Relaxed structures: Fm-3m Al(111) on Pm-3m YPd3(111)

4 cells of Al(111) on 1 of YPd3(111), with [01-1] along [10-1]; the film is strained by +2.6% and +2.6% in the plane and −1.9% along its normal. The learned potential PET-MAD placed the film on the substrate, for up to three pairs of terminations. DFT then relaxed up to 6 Å on each side of the interface, with the rest of the substrate held and the rest of the film rigid, and the same atoms of each slab alone.

The interface (Al24Pd15Y5), relaxed in r2SCAN+rVV10:
44
Lattice="5.7742 0 0 -2.8871 5.0006 0 0 0 36" pbc="T T F"
Y 0.001 3.341 6.544
Pd 1.441 0.837 6.654
Pd 4.325 0.841 6.653
Pd 2.886 3.338 6.653
Pd -1.433 2.512 8.934
Pd 1.431 2.51 8.934
Pd -0.003 4.99 8.935
Y 5.77 0.002 8.953
Pd 0 1.667 11.29
Y 2.887 1.667 11.29
Pd -1.443 4.167 11.29
Pd 1.444 4.167 11.29
Pd 1.474 0.849 13.636
Pd 4.3 0.851 13.638
Pd 2.889 3.299 13.637
Y 0.001 3.333 13.66
Y 0.003 0 15.736
Pd 2.891 0.046 16.176
Pd 1.487 2.477 16.18
Pd 4.294 2.476 16.177
Al 0.001 3.336 18.051
Al 1.463 0.843 18.262
Al 4.31 0.848 18.264
Al 2.89 3.316 18.263
Al -0.003 1.7 20.476
Al 2.881 1.674 20.492
Al -1.426 4.16 20.479
Al 1.417 4.159 20.476
Al 2.867 0.015 22.765
Al 5.754 0.015 22.765
Al 1.423 2.516 22.765
Al 4.31 2.516 22.765
Al 1.423 0.849 25.018
Al 4.31 0.849 25.018
Al -0.02 3.349 25.018
Al 2.867 3.349 25.018
Al -0.017 1.682 27.266
Al 2.87 1.682 27.266
Al -1.461 4.183 27.266
Al 1.426 4.183 27.266
Al 2.871 0.01 29.547
Al 5.758 0.01 29.547
Al 1.427 2.51 29.547
Al 4.314 2.51 29.547

The strained slab of Fm-3m Al(111) alone (Al24), relaxed in r2SCAN+rVV10:
24
Lattice="5.7742 0 0 -2.8871 5.0006 0 0 0 25.6" pbc="T T F"
Al 1.439 0.848 7.1
Al 4.326 0.848 7.1
Al -0.005 3.348 7.1
Al 2.882 3.348 7.1
Al 0.003 1.677 9.392
Al 2.89 1.677 9.392
Al -1.441 4.177 9.392
Al 1.446 4.177 9.392
Al 0.006 0.01 11.674
Al 2.893 0.01 11.674
Al -1.438 2.51 11.674
Al 1.449 2.51 11.674
Al 1.449 0.844 13.926
Al 4.336 0.844 13.926
Al 0.006 3.344 13.926
Al 2.893 3.344 13.926
Al 0.009 1.677 16.174
Al 2.896 1.677 16.174
Al -1.435 4.177 16.174
Al 1.452 4.177 16.174
Al 0.01 0.005 18.455
Al 2.897 0.005 18.455
Al -1.434 2.505 18.455
Al 1.453 2.505 18.455
